Relaxed structures from a DFT study of interstitial H near the interface of amorphous Al2O3 on amorphous InGaZnO4

They can include metastable forms and reference structures, such as a clean host or a free molecule. Learned potentials proposed many of the starting structures, and made any amorphous part.

A periodic cell (Al52Ga20HIn20O158Zn20, charge +1), relaxed in r2SCAN:
271
Lattice="11 0 0 0 11 0 0 0 25.6374" pbc="T T T"
O 7.562 9.458 0.22
O 0.289 9.884 0.217
Ga 8.292 3.722 0.316
In 2.56 3.916 0.486
Zn 6.923 0.246 0.585
Zn 3.539 0.556 0.685
O 5.702 7.163 0.676
In 9.412 9.029 1.01
Ga 5.693 5.266 1.06
O 8.968 5.297 1.104
In 3.561 7.451 1.067
O 1.381 7.684 1.146
O 5.871 3.197 1.175
In 10.95 6.104 1.202
O 3.841 5.333 1.33
O 3.365 9.78 1.533
O 9.051 2.619 1.625
Zn 10.959 2.873 1.62
O 0.422 0.952 1.684
O 3.039 2.201 1.661
Zn 1.488 9.61 1.81
O 0.933 4.42 2.228
O 5.878 0.301 2.301
O 9.672 7.53 2.547
O 8.851 10.484 2.475
Ga 5.848 2.121 2.6
O 6.382 5.498 2.852
Ga 10.423 0.239 3.009
Zn 8.475 5.781 2.972
O 4.221 7.625 3.093
In 4.248 9.808 3.427
Ga 2.803 2.056 3.465
Zn 8.874 2.816 3.542
O 0.479 9.721 3.517
O 4.577 2.72 3.845
O 1.025 6.68 3.773
O 7.165 2.023 3.941
Zn 4.901 4.72 3.937
Ga 1.319 4.821 4.024
Ga 10.775 8 3.972
In 7.337 10.837 3.956
O 2.967 0.353 4.059
O 9.404 4.519 4.215
In 6.039 7.237 4.2
Zn 2.831 7.108 4.329
O 6.039 9.286 4.287
O 10.134 1.385 4.386
O 1.609 2.959 4.525
O 3.167 5.173 4.655
O 7.933 6.802 4.952
Zn 1.697 10.341 5.066
O 2.937 8.858 5.15
Ga 5.583 2.502 5.478
O 6.177 4.242 5.5
O 5.974 0.699 5.745
O 8.368 10.149 5.678
O 10.601 8.224 5.797
Zn 0.021 3.099 5.858
O 0.831 4.933 5.934
H 5.11 0.271 6.022
In 8.305 4.829 5.951
O 5.109 6.818 6.077
In 9.707 0.592 6.291
In 2.704 4.043 6.536
In 8.593 8.129 6.513
O 4.082 2.451 6.621
O 9.265 2.716 6.598
Zn 0.232 6.538 6.744
O 0.701 10.788 6.697
In 3.934 8.263 6.894
O 4.551 10.264 7.176
Zn 5.672 5.398 7.304
O 9.379 6.254 7.351
O 1.18 2.754 7.513
O 1.735 7.618 7.557
In 6.663 10.719 7.615
Ga 0.749 9.196 7.731
O 7.373 4.449 7.819
O 7.183 8.723 7.899
Zn 1.721 0.964 8.032
O 8.632 0.482 8.103
O 4.062 4.549 8.154
O 6.169 1.775 8.52
Ga 4.478 2.617 8.497
In 8.129 2.586 8.455
O 10.168 9.046 8.675
Zn 8.438 5.574 9.005
O 4.17 8.36 9.021
O 2.017 9.883 9.021
Ga 4.017 10.295 8.963
O 3.395 1.127 9.11
O 5.987 6.173 9.238
In 0.325 3.129 9.479
Zn 2.314 7.657 9.524
O 9.386 3.792 9.64
O 0.316 1.013 9.664
In 6.284 8.177 9.706
O 5.782 10.358 9.768
In 9.577 10.918 9.93
O 1.994 4.024 10.11
Ga 4.674 5.211 10.079
Ga 10.052 7.887 10.172
O 4.696 3.336 10.349
O 8.393 7.05 10.277
O 0.609 6.974 10.393
Zn 6.209 1.181 10.504
O 8.164 1.405 10.535
Zn 1.965 0.005 10.644
O 3.291 6.403 10.698
Ga 3.099 3.001 11.284
O 9.857 9.383 11.314
In 1.419 5.435 11.645
O 3.075 9.7 11.748
O 2.22 1.498 11.781
In 9.078 2.76 11.807
O 10.956 3.681 12.007
O 5.532 5.831 11.964
Zn 7.575 6.252 11.971
Ga 4.336 7.272 11.993
O 5.725 8.53 11.966
O 5.258 1.229 12.175
O 8.175 4.525 12.435
Zn 4.852 10.355 12.351
O 2.956 4.259 12.598
O 10.171 1.13 12.809
Ga 0.988 1.334 13.122
Ga 9.781 8.939 13.102
O 8.236 7.809 13.15
Ga 2.23 9.157 13.319
O 3.258 7.452 13.413
O 0.527 8.26 13.42
Zn 4.494 4.842 13.461
O 0.567 5.595 13.593
Ga 5.976 1.973 13.667
O 7.836 2.159 13.736
Al 10.962 3.986 13.788
Ga 6.647 8.495 13.753
O 5.94 3.77 14.035
O 6.196 10.245 14.032
O 1.46 10.785 13.966
Al 7.766 4.071 14.09
O 1.018 2.697 14.315
Al 0.617 6.956 14.638
O 9.477 9.916 14.597
In 9.327 1.028 14.814
O 9.486 3.867 14.8
O 7.454 5.609 15.023
O 3.101 9.256 15.067
O 5.728 7.66 15.204
O 4.163 5.734 15.295
Al 3.659 7.543 15.291
O 5.322 1.462 15.361
O 10.19 7.221 15.606
O 1.994 6.768 15.664
Al 1.953 10.455 15.689
Al 6.168 10.939 15.665
O 3.088 3.434 15.83
Al 5.839 5.738 15.859
Al 1.401 2.567 16.09
Al 2.493 5.077 16.096
Al 8.619 6.498 16.075
Al 9.835 8.97 16.075
O 7.819 0.281 16.212
O 2.251 1.042 16.286
O 10.546 1.891 16.38
Al 4.607 2.778 16.404
O 0.707 4.291 16.387
O 8.19 8.263 16.357
O 0.464 9.67 16.379
Al 9.863 3.59 16.652
O 5.749 4.131 16.774
O 5.518 9.772 16.794
Al 6.525 8.264 16.942
O 8.072 2.773 17.175
O 8.904 5.122 17.176
O 3.951 7.692 17.266
O 6.655 6.443 17.354
Al 7.293 4.267 17.623
O 2.716 10.182 17.655
Al 7.905 1.133 17.764
Al 4.181 9.331 17.848
O 4.306 1.945 17.915
O 2.605 5.25 17.859
Al 2.637 1.074 18.14
O 1.53 2.554 18.096
Al 0.973 9.587 18.094
Al 2.761 6.904 18.35
O 10.269 3.481 18.506
Al 1.133 4.338 18.475
O 10.176 9.084 18.548
O 6.489 0.537 18.641
O 1.38 7.953 18.554
O 9.334 0.802 18.741
Al 10.893 1.8 18.723
O 6.758 8.525 18.718
O 0.091 5.753 18.821
O 0.864 0.198 18.855
Al 7.201 6.798 19.141
Al 9.454 5.034 19.209
O 7.458 4.728 19.317
O 8.935 6.825 19.326
Al 10.691 7.427 19.259
Al 5.12 1.516 19.463
O 4.549 9.349 19.625
Al 9.476 10.292 19.655
Al 6.383 9.98 19.797
O 3.347 0.884 19.869
O 3.466 6.767 19.958
O 1.838 4.275 20.286
O 5.952 6.393 20.34
O 5.988 2.801 20.445
O 0.432 1.898 20.495
O 7.992 10.192 20.521
Al 0.968 0.18 20.741
Al 6.147 4.622 20.773
Al 4.848 7.766 20.752
O 2.071 9.746 20.843
O 5.567 0.354 20.875
O 9.777 4.699 20.934
Al 3.756 10.474 20.94
Al 2.937 5.467 21.022
O 0.118 7.454 20.983
O 10.441 10.342 21.088
Al 1.305 3.036 21.439
O 6.201 8.781 21.46
O 4.368 4.572 21.612
Al 6.593 1.658 21.814
Al 0.07 5.768 21.803
Al 1.671 8.155 21.765
O 3.62 8.246 22.018
Al 7.59 9.614 22.142
O 8.264 2.333 22.238
O 1.84 6.273 22.153
O 7.186 4.851 22.288
Al 8.869 4.19 22.377
O 2.687 2.457 22.47
O 1.001 0.424 22.554
O 0.458 3.989 22.634
O 3.863 10.934 22.748
Al 4.135 3.374 22.902
Al 10.607 10.209 22.876
O 6.973 0.092 23.015
O 9.053 9.059 22.999
O 5.609 2.412 23.116
O 9.788 5.921 23.081
Al 2.47 0.862 23.296
O 0.757 8.816 23.27
O 5.026 6.417 23.622
Al 4.136 7.881 23.638
Al 6.581 5.739 23.704
Al 5.333 10.805 23.735
Al 9.274 7.438 23.756
Al 8.714 1.719 23.855
O 9.993 0.514 24.184
O 9.311 3.534 24.198
O 7.578 7.142 24.203
Al 0.094 3.943 24.323
O 5.344 9.103 24.259
O 4.051 3.466 24.678
O 2.815 7.993 24.767
O 2.159 0.55 24.96
Al 5.711 2.641 25.002
Al 1.038 8.349 25.003
O 6.689 4.58 25.088
O 5.182 0.808 25.212
O 7.504 1.942 25.159
O 0.987 5.139 25.241
O 10.265 7.622 25.226
Al 6.544 8.196 25.204
O 0.571 2.575 25.33
Al 0.446 0.731 25.467

A periodic cell (Al52Ga20HIn20O158Zn20, charge -1), relaxed in r2SCAN:
271
Lattice="11 0 0 0 11 0 0 0 25.6374" pbc="T T T"
O 7.562 9.462 0.181
O 0.275 9.887 0.174
Ga 8.259 3.703 0.322
In 2.522 3.894 0.484
O 5.704 7.129 0.641
Zn 6.935 0.234 0.66
Zn 3.539 0.543 0.684
In 3.554 7.463 1.023
In 9.4 9.049 1.011
Ga 5.652 5.238 1.084
O 8.957 5.268 1.083
O 1.371 7.692 1.09
O 5.837 3.163 1.187
O 3.801 5.345 1.25
In 10.939 6.104 1.179
O 3.348 9.775 1.516
O 8.997 2.596 1.632
Zn 10.9 2.848 1.626
O 0.361 0.932 1.673
O 3.029 2.177 1.654
Zn 1.471 9.622 1.785
O 0.921 4.384 2.145
O 5.822 0.264 2.317
O 9.617 7.499 2.482
O 8.771 10.501 2.469
Ga 5.798 2.082 2.621
O 6.357 5.437 2.861
Ga 10.354 0.238 3.022
Zn 8.446 5.75 2.966
O 4.248 7.634 3.016
O 0.406 9.686 3.437
In 4.245 9.813 3.426
Ga 2.77 1.998 3.456
Zn 8.811 2.786 3.559
O 1.007 6.651 3.59
O 4.541 2.621 3.897
Ga 1.319 4.815 3.933
Ga 10.734 7.942 3.894
O 7.116 1.98 3.954
O 2.865 0.293 4.073
Zn 4.983 4.606 4.054
In 7.301 10.831 4.087
O 9.389 4.483 4.213
Zn 2.824 7.06 4.17
In 5.991 7.202 4.218
O 6.029 9.243 4.297
O 10.111 1.402 4.397
O 1.575 2.973 4.438
O 3.182 5.151 4.529
O 7.9 6.755 4.933
Zn 1.587 10.158 5.024
O 2.906 8.757 5.057
Ga 5.546 2.31 5.558
O 6.135 4.076 5.603
Zn 10.973 3.175 5.705
O 10.588 8.194 5.68
O 8.476 10.192 5.719
O 5.926 0.541 5.859
O 0.841 5.018 5.851
In 8.281 4.824 5.968
O 5.041 6.773 6.088
In 9.806 0.658 6.381
In 2.717 4.137 6.43
In 8.595 8.146 6.46
H 4.493 10.87 6.503
O 3.928 2.349 6.614
O 9.304 2.81 6.662
Zn 0.258 6.626 6.724
O 0.81 10.809 6.717
In 3.759 8.171 6.875
O 3.802 10.434 7.081
Zn 2.403 1.103 7.186
O 1.238 2.707 7.277
O 9.415 6.31 7.332
Zn 5.653 5.439 7.404
O 1.683 7.74 7.629
In 6.767 10.812 7.611
O 7.098 8.762 7.792
O 7.388 4.573 7.87
Ga 0.79 9.379 7.944
O 3.992 4.547 8.046
O 8.641 0.59 8.158
O 6.11 1.923 8.512
In 8.1 2.686 8.5
Ga 4.425 2.752 8.528
O 10.149 9.145 8.754
O 4.196 8.44 8.923
Zn 8.572 5.641 9.002
Ga 3.924 10.331 9.046
O 3.321 1.217 9.085
In 0.332 3.174 9.093
O 5.899 6.212 9.292
O 2.007 9.845 9.328
O 9.454 3.889 9.64
Zn 2.289 7.719 9.618
O 5.735 10.469 9.627
In 6.314 8.221 9.656
O 0.028 1.226 9.769
O 1.878 4.005 10.105
In 9.431 10.973 10.056
Zn 1.729 0.512 10.247
Ga 10.036 7.961 10.229
O 8.37 7.111 10.278
O 4.636 3.438 10.388
Ga 4.736 5.322 10.362
Zn 6.124 1.294 10.477
O 0.566 7.004 10.463
O 8.065 1.553 10.579
O 3.267 6.494 10.771
Ga 3.012 3.044 11.274
O 9.834 9.415 11.416
In 9.185 2.87 11.722
In 1.346 5.434 11.668
O 2.277 1.454 11.795
O 3.378 9.387 11.873
O 5.494 5.978 12.045
Zn 7.579 6.299 11.967
Ga 4.27 7.559 12.003
O 5.907 8.569 11.966
O 5.271 1.248 12.208
O 10.979 3.757 12.153
O 8.166 4.558 12.438
Zn 4.984 10.376 12.424
O 2.931 4.289 12.595
O 10.161 1.161 12.827
Ga 0.989 1.315 13.098
Ga 9.822 8.934 13.189
O 8.318 7.755 13.265
Ga 2.289 9.116 13.352
Zn 4.439 4.971 13.466
O 3.295 7.347 13.529
O 0.575 8.259 13.497
Ga 5.966 2.05 13.678
O 0.664 5.594 13.734
O 7.818 2.204 13.813
Ga 6.707 8.466 13.772
Al 0.018 3.999 13.909
O 1.532 10.77 13.933
O 5.91 3.85 14.032
Al 7.781 4.078 14.087
O 6.264 10.22 14.077
O 1.024 2.633 14.359
Al 0.672 6.979 14.734
O 9.519 9.928 14.682
In 9.324 1.051 14.816
O 9.501 3.874 14.855
O 7.486 5.588 15.068
O 3.143 9.251 15.114
O 5.753 7.63 15.232
Al 3.688 7.528 15.342
O 5.329 1.465 15.367
O 4.163 5.713 15.382
O 10.237 7.236 15.698
Al 1.974 10.455 15.663
Al 6.194 10.948 15.679
O 2.021 6.791 15.802
O 3.09 3.416 15.861
Al 5.857 5.697 15.86
Al 1.417 2.546 16.119
Al 2.512 5.067 16.132
Al 8.659 6.495 16.083
O 7.832 0.304 16.24
Al 9.854 8.981 16.181
O 2.266 1.019 16.311
O 10.554 1.881 16.447
Al 4.614 2.763 16.418
O 0.722 4.277 16.401
O 8.195 8.242 16.387
O 0.52 9.665 16.386
Al 9.861 3.584 16.683
O 5.763 4.098 16.792
O 5.546 9.771 16.804
Al 6.519 8.23 16.941
O 8.088 2.791 17.226
O 8.925 5.132 17.217
O 3.995 7.691 17.31
O 6.649 6.402 17.385
Al 7.297 4.293 17.638
O 2.754 10.184 17.71
Al 7.907 1.147 17.786
O 4.314 1.928 17.931
O 2.619 5.226 17.901
Al 4.216 9.334 17.864
O 1.549 2.541 18.113
Al 1.023 9.587 18.091
Al 2.653 1.06 18.157
Al 2.765 6.898 18.343
O 10.293 3.482 18.529
Al 1.136 4.325 18.494
O 10.166 9.08 18.481
O 1.386 7.953 18.572
O 6.495 0.532 18.657
Al 10.896 1.787 18.696
O 6.751 8.507 18.723
O 9.333 0.797 18.756
O 0.1 5.752 18.825
O 0.861 0.185 18.855
Al 9.46 5.036 19.211
Al 7.203 6.786 19.152
Al 10.695 7.423 19.249
O 7.465 4.729 19.34
O 8.939 6.832 19.34
Al 5.123 1.506 19.479
O 4.562 9.348 19.642
Al 9.482 10.276 19.638
Al 6.388 9.967 19.803
O 3.35 0.88 19.894
O 3.464 6.762 19.962
O 1.827 4.267 20.298
O 5.989 2.794 20.449
O 5.949 6.382 20.35
O 0.427 1.886 20.486
O 8.003 10.168 20.514
Al 0.968 0.174 20.734
Al 6.145 4.614 20.782
Al 4.851 7.759 20.752
O 2.07 9.741 20.834
O 5.575 0.344 20.885
O 9.773 4.696 20.934
Al 2.934 5.458 21.02
O 0.116 7.451 20.973
Al 3.757 10.457 20.955
O 10.449 10.316 21.069
Al 1.292 3.022 21.441
O 6.209 8.769 21.461
O 4.359 4.55 21.605
Al 6.589 1.65 21.82
Al 0.067 5.763 21.802
Al 1.669 8.152 21.756
O 3.622 8.262 22.003
O 1.838 6.273 22.145
Al 7.591 9.608 22.142
O 8.257 2.322 22.226
O 7.178 4.839 22.295
Al 8.863 4.186 22.377
O 1 0.414 22.544
O 2.677 2.444 22.462
O 0.447 3.98 22.63
O 3.865 10.928 22.757
Al 4.124 3.358 22.903
Al 10.601 10.202 22.867
O 6.977 0.085 23.012
O 9.052 9.048 22.986
O 5.6 2.398 23.114
O 9.78 5.919 23.069
O 0.752 8.812 23.247
Al 2.465 0.854 23.298
O 5.012 6.405 23.567
Al 4.139 7.878 23.62
Al 6.561 5.721 23.714
Al 5.34 10.797 23.747
Al 8.695 1.711 23.85
Al 9.261 7.429 23.752
O 9.98 0.511 24.154
O 9.29 3.528 24.178
O 7.566 7.126 24.187
O 5.349 9.088 24.246
Al 0.07 3.938 24.319
O 4.025 3.433 24.672
O 2.809 8.005 24.725
O 2.146 0.558 24.958
Al 5.693 2.623 25.015
Al 1.026 8.348 24.984
O 6.651 4.551 25.087
O 5.183 0.792 25.216
O 7.491 1.93 25.155
O 0.969 5.146 25.201
O 10.25 7.626 25.207
Al 6.548 8.186 25.202
O 0.539 2.568 25.322
Al 0.428 0.727 25.463

A periodic cell (Al52Ga20HIn20O158Zn20, charge +1), relaxed in HSE06:
271
Lattice="11 0 0 0 11 0 0 0 25.6374" pbc="T T T"
O 7.581 9.429 0.213
O 0.28 9.876 0.222
Ga 8.316 3.775 0.285
In 2.597 3.911 0.467
Zn 6.952 0.218 0.575
Zn 3.549 0.501 0.648
O 5.699 7.174 0.661
In 9.416 9.017 1.026
O 5.827 3.198 1.13
Ga 5.689 5.282 1.063
O 8.992 5.326 1.124
In 3.569 7.467 1.057
O 1.386 7.673 1.129
In 10.966 6.102 1.196
O 3.836 5.358 1.273
O 3.353 9.754 1.544
O 3.092 2.181 1.631
O 9.087 2.658 1.551
Zn 10.993 2.858 1.577
O 0.43 0.939 1.69
Zn 1.474 9.6 1.814
O 0.939 4.404 2.226
O 5.849 0.226 2.28
O 8.841 10.549 2.403
Ga 5.777 2.054 2.489
O 9.694 7.547 2.575
O 6.37 5.508 2.857
Ga 10.41 0.247 3.021
Zn 8.481 5.796 2.996
O 4.258 7.634 3.087
Ga 2.877 1.991 3.423
Zn 8.848 2.831 3.446
In 4.264 9.793 3.423
O 0.461 9.724 3.513
O 7.152 2.003 3.742
O 1.057 6.679 3.761
O 4.639 2.616 3.862
O 2.967 0.302 4.05
Zn 4.988 4.619 3.989
Ga 1.358 4.821 3.984
Ga 10.803 8.002 4.001
In 7.377 10.792 3.97
O 9.357 4.481 4.232
In 6.039 7.245 4.227
Zn 2.878 7.062 4.315
O 10.128 1.437 4.38
O 6.018 9.308 4.37
O 1.714 2.904 4.496
O 3.205 5.107 4.586
O 7.918 6.765 4.961
O 2.921 8.82 5.145
Zn 1.677 10.315 5.064
O 8.737 9.907 5.341
Ga 5.932 2.32 5.362
O 6.228 4.126 5.509
Zn 10.977 3.004 5.711
O 10.697 8.107 5.845
O 6.865 0.844 5.91
O 0.836 4.82 5.854
In 8.298 4.806 5.975
O 5.088 6.776 6.076
In 9.517 0.57 6.242
In 2.711 3.772 6.306
H 4.163 1.042 6.494
O 4.3 2.017 6.493
In 8.64 8.098 6.483
O 9.307 2.696 6.672
Zn 0.287 6.41 6.725
O 0.614 10.719 6.655
In 3.974 8.299 6.842
O 4.48 10.355 7.139
Zn 5.607 5.316 7.329
O 9.403 6.207 7.333
O 1.223 2.603 7.373
O 1.732 7.558 7.572
Ga 0.692 9.102 7.629
In 6.543 10.739 7.614
O 4.027 4.224 7.803
O 7.365 4.441 7.846
O 7.141 8.728 7.779
Zn 1.625 0.81 8.044
O 8.589 0.412 8.111
In 8.1 2.544 8.449
Ga 4.481 2.576 8.552
O 6.153 1.779 8.66
O 10.156 9.008 8.664
O 4.153 8.359 8.945
Ga 3.966 10.28 8.938
Zn 8.523 5.518 8.992
O 1.988 9.897 8.979
O 3.369 1.127 9.102
In 0.314 3.103 9.224
O 5.842 6.129 9.24
Zn 2.307 7.561 9.473
O 9.415 3.746 9.61
In 6.256 8.136 9.584
O 0.301 1.026 9.654
O 5.762 10.297 9.722
In 9.591 10.896 9.882
O 1.851 4.039 10.074
O 8.352 7.031 10.236
Ga 10.021 7.883 10.162
O 4.576 3.422 10.334
Ga 4.766 5.256 10.409
O 0.561 6.955 10.402
Zn 6.293 1.061 10.551
O 8.224 1.389 10.553
Zn 1.964 10.995 10.655
O 3.282 6.446 10.752
Ga 2.968 3.039 11.225
O 9.831 9.38 11.302
In 1.307 5.42 11.646
O 2.198 1.504 11.789
In 9.121 2.772 11.805
O 3.06 9.699 11.793
Zn 7.623 6.283 12.002
Ga 4.28 7.367 12.04
O 5.702 8.559 12.003
O 10.921 3.735 12.103
O 5.505 5.895 12.063
O 5.308 1.213 12.184
O 8.135 4.514 12.416
Zn 4.829 10.37 12.416
O 2.923 4.309 12.528
O 10.176 1.165 12.863
Ga 9.766 8.967 13.1
Ga 0.988 1.365 13.156
O 8.22 7.84 13.155
Ga 2.204 9.18 13.368
Zn 4.396 4.821 13.541
O 3.23 7.483 13.476
O 0.505 8.289 13.451
O 0.581 5.621 13.642
Ga 5.977 1.986 13.683
O 7.83 2.184 13.761
Ga 6.624 8.51 13.768
Al 10.963 4.018 13.867
O 5.911 3.785 14.023
O 1.463 10.815 14.001
Al 7.75 4.08 14.085
O 6.184 10.255 14.075
O 1.037 2.725 14.347
O 9.461 9.939 14.597
Al 0.612 6.986 14.67
In 9.311 1.051 14.831
O 9.465 3.895 14.829
O 7.444 5.62 15.027
O 3.082 9.278 15.109
O 5.721 7.668 15.226
O 4.144 5.754 15.327
Al 3.636 7.564 15.332
O 5.316 1.481 15.376
O 10.169 7.239 15.615
O 1.976 6.789 15.713
Al 1.938 10.477 15.727
Al 6.162 10.96 15.697
O 3.084 3.459 15.851
Al 5.832 5.754 15.864
Al 1.392 2.586 16.119
Al 2.469 5.095 16.131
Al 8.599 6.512 16.092
Al 9.819 8.984 16.063
O 7.812 0.311 16.229
O 2.244 1.064 16.315
O 10.532 1.913 16.387
Al 4.601 2.793 16.424
O 0.698 4.308 16.396
O 8.179 8.281 16.371
O 0.44 9.686 16.398
Al 9.845 3.602 16.673
O 5.747 4.146 16.776
O 5.511 9.784 16.814
Al 6.511 8.272 16.953
O 8.067 2.797 17.205
O 8.899 5.14 17.193
O 3.943 7.705 17.286
O 6.663 6.448 17.357
Al 7.286 4.295 17.629
O 2.7 10.194 17.668
Al 7.902 1.155 17.782
O 4.3 1.961 17.932
O 2.587 5.264 17.887
Al 4.167 9.346 17.858
O 1.52 2.572 18.112
Al 0.955 9.598 18.112
Al 2.629 1.089 18.159
Al 2.747 6.92 18.365
O 10.269 3.499 18.52
Al 1.117 4.353 18.499
O 6.486 0.549 18.648
O 1.372 7.967 18.573
O 10.176 9.097 18.58
Al 10.889 1.817 18.738
O 6.735 8.521 18.727
O 9.332 0.821 18.752
O 0.082 5.769 18.839
O 0.857 0.212 18.868
Al 9.446 5.053 19.22
Al 7.196 6.803 19.153
O 7.448 4.748 19.324
O 8.927 6.838 19.34
Al 10.682 7.441 19.279
Al 5.12 1.522 19.473
O 4.539 9.362 19.631
Al 9.477 10.313 19.665
Al 6.375 9.985 19.803
O 3.348 0.89 19.875
O 3.467 6.775 19.964
O 1.833 4.289 20.299
O 5.949 6.4 20.354
O 0.434 1.91 20.503
O 5.992 2.808 20.45
O 7.989 10.195 20.512
Al 0.961 0.19 20.751
Al 6.146 4.63 20.783
Al 4.848 7.777 20.752
O 5.568 0.364 20.878
O 9.774 4.708 20.941
O 2.063 9.758 20.853
Al 3.748 10.477 20.942
Al 2.937 5.479 21.028
O 0.114 7.461 20.997
O 10.431 10.364 21.1
Al 1.308 3.045 21.444
O 6.199 8.798 21.451
O 4.363 4.572 21.611
Al 6.605 1.663 21.81
Al 0.07 5.774 21.806
Al 1.667 8.164 21.772
O 3.618 8.258 22.015
Al 7.595 9.62 22.133
O 8.268 2.345 22.246
O 1.839 6.285 22.153
O 7.184 4.852 22.296
Al 8.872 4.205 22.384
O 2.684 2.455 22.47
O 0.995 0.433 22.558
O 0.462 4.001 22.633
O 3.862 10.941 22.742
Al 4.14 3.362 22.885
Al 10.602 10.216 22.882
O 6.984 0.097 23.001
O 9.053 9.063 22.991
O 5.61 2.401 23.106
O 9.787 5.928 23.08
Al 2.466 0.859 23.294
O 0.753 8.824 23.273
O 5.035 6.437 23.613
Al 4.138 7.895 23.634
Al 6.583 5.75 23.705
Al 5.343 10.812 23.709
Al 9.281 7.447 23.754
Al 8.714 1.724 23.858
O 9.989 0.514 24.183
O 9.324 3.542 24.196
O 7.583 7.15 24.185
O 5.353 9.114 24.244
Al 0.111 3.923 24.319
O 4.059 3.459 24.653
O 2.819 8.007 24.763
O 2.155 0.518 24.95
Al 5.713 2.621 24.986
Al 1.038 8.355 25.003
O 7.499 1.943 25.148
O 6.716 4.616 25.105
O 5.193 0.794 25.196
O 10.268 7.624 25.225
Al 6.546 8.194 25.185
O 0.594 2.547 25.303
O 0.995 5.101 25.258
Al 0.446 0.712 25.466
